Relaxed crystal structures

Bi2CrMoO6 (R3), relaxed in r2SCAN:
{"group": "R3", "cell": {"a": 5.672, "c": 13.583}, "sites": [["Bi", "3a", 0, 0, 0], ["Bi", "3a", 0, 0, 0.5011], ["Cr", "3a", 0, 0, 0.2247], ["Mo", "3a", 0, 0, 0.728], ["O", "9b", 0.4285, 0.011, 0.9625], ["O", "9b", 0.9642, 0.5671, 0.4625]]}

SrBiCrTcO6 (R3), relaxed in r2SCAN:
{"group": "R3", "cell": {"a": 5.586, "c": 13.493}, "sites": [["Bi", "3a", 0, 0, 0.028], ["Sr", "3a", 0, 0, 0.5052], ["Cr", "3a", 0, 0, 0.2538], ["Tc", "3a", 0, 0, 0.7496], ["O", "9b", 0.4319, -0.0031, 0], ["O", "9b", 0.9799, 0.5434, 0.4925]]}

NaBiReTcO6 (R3), relaxed in r2SCAN:
{"group": "R3", "cell": {"a": 5.551, "c": 13.538}, "sites": [["Bi", "3a", 0, 0, 0.028], ["Na", "3a", 0, 0, 0.514], ["Re", "3a", 0, 0, 0.2553], ["Tc", "3a", 0, 0, 0.7533], ["O", "9b", 0.4234, -0.0001, 0.0026], ["O", "9b", 0.9831, 0.5678, 0.4959]]}

BiRuTcO6 (P312), relaxed in r2SCAN:
{"group": "P312", "cell": {"a": 5.232, "c": 4.878}, "sites": [["Bi", "1a", 0, 0, 0], ["Tc", "1d", "1/3", "2/3", 0.5], ["Ru", "1f", "2/3", "1/3", 0.5], ["O", "6l", 0.3698, 0.0033, 0.2816]]}

BiRuTcO6 (P-31c), relaxed in r2SCAN:
{"group": "P-31c", "cell": {"a": 5.229, "c": 9.776}, "sites": [["Bi", "2b", 0, 0, 0], ["Tc", "2c", "1/3", "2/3", 0.25], ["Ru", "2d", "2/3", "1/3", 0.25], ["O", "12i", 0.3697, 0.0031, 0.1409]]}

BiOsTcO6 (P-31c), relaxed in r2SCAN:
{"group": "P-31c", "cell": {"a": 5.251, "c": 9.843}, "sites": [["Bi", "2b", 0, 0, 0], ["Tc", "2c", "1/3", "2/3", 0.25], ["Os", "2d", "2/3", "1/3", 0.25], ["O", "12i", 0.3688, 0.0057, 0.1413]]}

BiRuTcO6 (R3), relaxed in r2SCAN:
{"group": "R3", "cell": {"a": 5.434, "c": 13.329}, "sites": [["Bi", "3a", 0, 0, 0.026], ["Tc", "3a", 0, 0, 0.2566], ["Ru", "3a", 0, 0, 0.7566], ["O", "9b", 0.4249, 0.0002, 0.005], ["O", "9b", 0.991, 0.5629, 0.4989]]}

NaBiTc2O6 (R32), relaxed in SCAN:
{"group": "R32", "cell": {"a": 5.547, "c": 13.231}, "sites": [["Bi", "3a", 0, 0, 0], ["Na", "3b", 0, 0, 0.5], ["Tc", "6c", 0, 0, 0.2484], ["O", "9d", 0.416, 0, 0], ["O", "9e", 0.5793, 0, 0.5]]}

KBaBi2CrTc3O12 (R3), relaxed in r2SCAN:
{"group": "R3", "cell": {"a": 5.625, "c": 27.743}, "sites": [["Bi", "3a", 0, 0, 0.016], ["Bi", "3a", 0, 0, 0.513], ["K", "3a", 0, 0, 0.2485], ["Ba", "3a", 0, 0, 0.751], ["Cr", "3a", 0, 0, 0.1265], ["Tc", "3a", 0, 0, 0.37], ["Tc", "3a", 0, 0, 0.6232], ["Tc", "3a", 0, 0, 0.8718], ["O", "9b", 0.5516, 0.0053, -0.0022], ["O", "9b", 0.5585, 0.0004, 0.4969], ["O", "9b", 0.0198, 0.4758, 0.2424], ["O", "9b", 0.0195, 0.484, 0.7425]]}

BaBiMnFeO5 (P4/nmm), relaxed in r2SCAN:
{"group": "P4/nmm", "origin": 2, "cell": {"a": 5.64, "c": 7.65}, "sites": [["Ba", "2a", 0.75, 0.25, 0], ["Bi", "2b", 0.75, 0.25, 0.5], ["Fe", "2c", 0.25, 0.25, 0.2515], ["Mn", "2c", 0.25, 0.25, 0.7428], ["O", "8j", 0.4957, 0.4957, 0.3031], ["O", "2c", 0.25, 0.25, 0.0034]]}

SrBiMnFeO5 (P4/nmm), relaxed in r2SCAN:
{"group": "P4/nmm", "origin": 2, "cell": {"a": 5.576, "c": 7.587}, "sites": [["Sr", "2a", 0.75, 0.25, 0], ["Bi", "2b", 0.75, 0.25, 0.5], ["Fe", "2c", 0.25, 0.25, 0.2494], ["Mn", "2c", 0.25, 0.25, 0.7433], ["O", "8j", 0.4964, 0.4964, 0.2994], ["O", "2c", 0.25, 0.25, 0.0015]]}

BaBiMnFeO5 (P4/nmm), relaxed in r2SCAN+U:
{"group": "P4/nmm", "origin": 2, "cell": {"a": 5.673, "c": 7.678}, "sites": [["Ba", "2a", 0.75, 0.25, 0], ["Bi", "2b", 0.75, 0.25, 0.5], ["Fe", "2c", 0.25, 0.25, 0.2524], ["Mn", "2c", 0.25, 0.25, 0.7424], ["O", "8j", 0.4935, 0.4935, 0.3047], ["O", "2c", 0.25, 0.25, 0.0059]]}

KBaBi2MnFe3O10 (Pmm2), relaxed in r2SCAN:
{"group": "Pmm2", "cell": {"a": 5.555, "b": 5.563, "c": 7.711}, "sites": [["Ba", "1c", 0.5, 0, 1.0002], ["K", "1b", 0, 0.5, 0.0099], ["Bi", "1c", 0.5, 0, 0.4955], ["Bi", "1b", 0, 0.5, 0.5183], ["Fe", "1a", 0, 0, 0.247], ["Mn", "1a", 0, 0, 0.7535], ["Fe", "1d", 0.5, 0.5, 0.2462], ["Fe", "1d", 0.5, 0.5, 0.7576], ["O", "4i", 0.2548, 0.2471, 0.3024], ["O", "4i", 0.254, 0.255, 0.6951], ["O", "1a", 0, 0, 0.0078], ["O", "1d", 0.5, 0.5, 0.0039]]}

Bi3MnFe3ThO12 (R3), relaxed in r2SCAN:
{"group": "R3", "cell": {"a": 5.606, "c": 27.763}, "sites": [["Th", "3a", 0, 0, 0.0168], ["Bi", "3a", 0, 0, 0.5208], ["Bi", "3a", 0, 0, 0.2688], ["Bi", "3a", 0, 0, 0.7736], ["Mn", "3a", 0, 0, 0.1319], ["Fe", "3a", 0, 0, 0.3842], ["Fe", "3a", 0, 0, 0.6311], ["Fe", "3a", 0, 0, 0.8821], ["O", "9b", 0.578, 0.9815, -0.0032], ["O", "9b", 0.5744, 0.9737, 0.4996], ["O", "9b", 0.0124, 0.4302, 0.2511], ["O", "9b", 0.0175, 0.4309, 0.7458]]}

RbBaBi2MnFe3O10 (Pmm2), relaxed in r2SCAN:
{"group": "Pmm2", "cell": {"a": 5.579, "b": 5.587, "c": 7.72}, "sites": [["Ba", "1c", 0.5, 0, 0.9993], ["Rb", "1b", 0, 0.5, 0.0071], ["Bi", "1c", 0.5, 0, 0.4934], ["Bi", "1b", 0, 0.5, 0.5195], ["Fe", "1a", 0, 0, 0.2471], ["Mn", "1a", 0, 0, 0.7529], ["Fe", "1d", 0.5, 0.5, 0.2462], ["Fe", "1d", 0.5, 0.5, 0.7567], ["O", "4i", 0.2558, 0.2463, 0.3028], ["O", "4i", 0.2541, 0.2553, 0.6943], ["O", "1a", 0, 0, 0.008], ["O", "1d", 0.5, 0.5, 0.0036]]}

K3BaBi4MnFe7O20 (Pmm2), relaxed in r2SCAN:
{"group": "Pmm2", "cell": {"a": 5.517, "b": 5.519, "c": 15.425}, "sites": [["Ba", "1c", 0.5, 0, -0.0026], ["K", "1b", 0, 0.5, -0.0005], ["K", "1c", 0.5, 0, 0.5031], ["K", "1b", 0, 0.5, 0.5045], ["Bi", "1c", 0.5, 0, 0.2537], ["Bi", "1b", 0, 0.5, 0.2531], ["Bi", "1c", 0.5, 0, 0.7468], ["Bi", "1b", 0, 0.5, 0.7548], ["Mn", "1a", 0, 0, 0.8761], ["Fe", "1a", 0, 0, 0.1235], ["Fe", "1d", 0.5, 0.5, 0.1233], ["Fe", "1d", 0.5, 0.5, 0.8784], ["Fe", "1a", 0, 0, 0.3825], ["Fe", "1d", 0.5, 0.5, 0.3824], ["Fe", "1a", 0, 0, 0.6206], ["Fe", "1d", 0.5, 0.5, 0.6205], ["O", "4i", 0.2526, 0.2489, 0.1536], ["O", "4i", 0.2544, 0.2529, 0.8481], ["O", "4i", 0.2495, 0.2505, 0.3487], ["O", "4i", 0.2507, 0.2495, 0.652], ["O", "1a", 0, 0, 0.0042], ["O", "1d", 0.5, 0.5, 0.0028], ["O", "1a", 0, 0, 0.5009], ["O", "1d", 0.5, 0.5, 0.5008]]}

K2BaBi3MnFe5O15 (Pmmn), relaxed in r2SCAN:
{"group": "Pmmn", "origin": 1, "cell": {"a": 16.597, "b": 5.531, "c": 7.71}, "sites": [["Ba", "2b", 0, 0.5, 0.9964], ["K", "4f", 0.1673, 0, 0.0025], ["Bi", "2b", 0, 0.5, 0.4974], ["Bi", "4f", 0.1662, 0, 0.509], ["Mn", "2a", 0, 0, 0.7511], ["Fe", "2a", 0, 0, 0.244], ["Fe", "4f", 0.3326, 0, 0.7586], ["Fe", "4f", 0.3303, 0, 0.2418], ["O", "2a", 0, 0, 0.0049], ["O", "4f", 0.3343, 0, -0.0008], ["O", "8g", 0.0859, 0.2566, 0.6955], ["O", "8g", 0.2508, 0.2474, 0.6926], ["O", "8g", 0.4174, 0.2459, 0.6992]]}

KBaBi2MnFe3O10 (Imm2), relaxed in r2SCAN:
{"group": "Imm2", "cell": {"a": 5.557, "b": 5.559, "c": 15.395}, "sites": [["Ba", "2b", 0, 0.5, 0.5019], ["K", "2b", 0, 0.5, 0.0023], ["Bi", "2b", 0, 0.5, 0.7571], ["Bi", "2b", 0, 0.5, 0.2493], ["Fe", "2a", 0, 0, 0.1235], ["Mn", "2a", 0, 0, 0.8765], ["Fe", "2a", 0, 0, 0.6235], ["Fe", "2a", 0, 0, 0.3787], ["O", "8e", 0.2523, 0.2493, 0.1515], ["O", "8e", 0.256, 0.2529, 0.8474], ["O", "2a", 0, 0, 0.0038], ["O", "2a", 0, 0, 0.5021]]}

K2BaBi3MnFe5O15 (P-1), relaxed in r2SCAN:
{"group": "P-1", "cell": {"a": 7.903, "b": 6.026, "c": 17.163, "alpha": 90.54, "beta": 93.38, "gamma": 90.05}, "sites": [["K", "2i", 0.0071, 0.6916, 0.0806], ["K", "2i", -0.0063, 0.6909, 0.4199], ["Ba", "2i", -0.0089, 0.6913, 0.7509], ["Bi", "2i", 0.4989, 0.6687, 0.0859], ["Bi", "2i", 0.4933, 0.6648, 0.4152], ["Bi", "2i", 0.504, 0.689, 0.7483], ["Fe", "2i", 0.2283, 0.1695, 0.0836], ["Fe", "2i", 0.2298, 0.1642, 0.4199], ["Fe", "2i", 0.2288, 0.1768, 0.7523], ["Mn", "2i", 0.2375, 0.8218, 0.2499], ["Fe", "2i", 0.2288, 0.8381, 0.5861], ["Fe", "2i", 0.2299, 0.8415, 0.9194], ["O", "2i", -0.0024, 0.2399, 0.0858], ["O", "2i", -0.0007, 0.2386, 0.4105], ["O", "2i", 0.0035, 0.2579, 0.7496], ["O", "2i", 0.2703, 0.0891, 0.9824], ["O", "2i", 0.2754, 0.0815, 0.3195], ["O", "2i", 0.2739, 0.0769, 0.653], ["O", "2i", 0.2751, 0.9309, 0.1472], ["O", "2i", 0.2666, 0.9226, 0.4857], ["O", "2i", 0.2595, 0.9303, 0.8177], ["O", "2i", 0.3345, 0.4168, 0.1362], ["O", "2i", 0.3437, 0.4097, 0.4695], ["O", "2i", 0.3459, 0.4236, 0.7976], ["O", "2i", 0.3379, 0.5587, 0.3039], ["O", "2i", 0.3466, 0.597, 0.6338], ["O", "2i", 0.3526, 0.6029, 0.9659]]}

K2BaBi3MnFe5O15 (P-1), relaxed in r2SCAN:
{"group": "P-1", "cell": {"a": 7.914, "b": 18.07, "c": 5.714, "alpha": 90.73, "beta": 93.17, "gamma": 90.26}, "sites": [["K", "2i", -0.0053, 0.235, 0.244], ["K", "2i", 0, 0.5623, 0.2536], ["Ba", "2i", -0.0081, 0.8962, 0.261], ["Bi", "2i", 0.4975, 0.2257, 0.2432], ["Bi", "2i", 0.5008, 0.5582, 0.2524], ["Bi", "2i", 0.5014, 0.8911, 0.2556], ["Fe", "2i", 0.2293, 0.0596, 0.2413], ["Fe", "2i", 0.2253, 0.3909, 0.2576], ["Fe", "2i", 0.2293, 0.7209, 0.27], ["Mn", "2i", 0.2424, 0.9426, 0.7523], ["Fe", "2i", 0.2273, 0.2804, 0.7555], ["Fe", "2i", 0.2294, 0.6101, 0.7663], ["O", "2i", -0.0007, 0.0835, 0.2229], ["O", "2i", -0.0021, 0.4135, 0.2435], ["O", "2i", 0.0009, 0.7474, 0.2541], ["O", "2i", 0.2809, 0.0362, 0.9344], ["O", "2i", 0.2726, 0.3593, 0.9602], ["O", "2i", 0.2763, 0.6885, 0.9734], ["O", "2i", 0.2511, 0.9761, 0.4297], ["O", "2i", 0.268, 0.3134, 0.461], ["O", "2i", 0.2718, 0.6422, 0.4697], ["O", "2i", 0.3371, 0.1423, 0.3969], ["O", "2i", 0.3433, 0.4722, 0.4014], ["O", "2i", 0.3378, 0.8033, 0.4182], ["O", "2i", 0.3539, 0.8587, 0.9212], ["O", "2i", 0.3403, 0.198, 0.8876], ["O", "2i", 0.3474, 0.529, 0.9022]]}
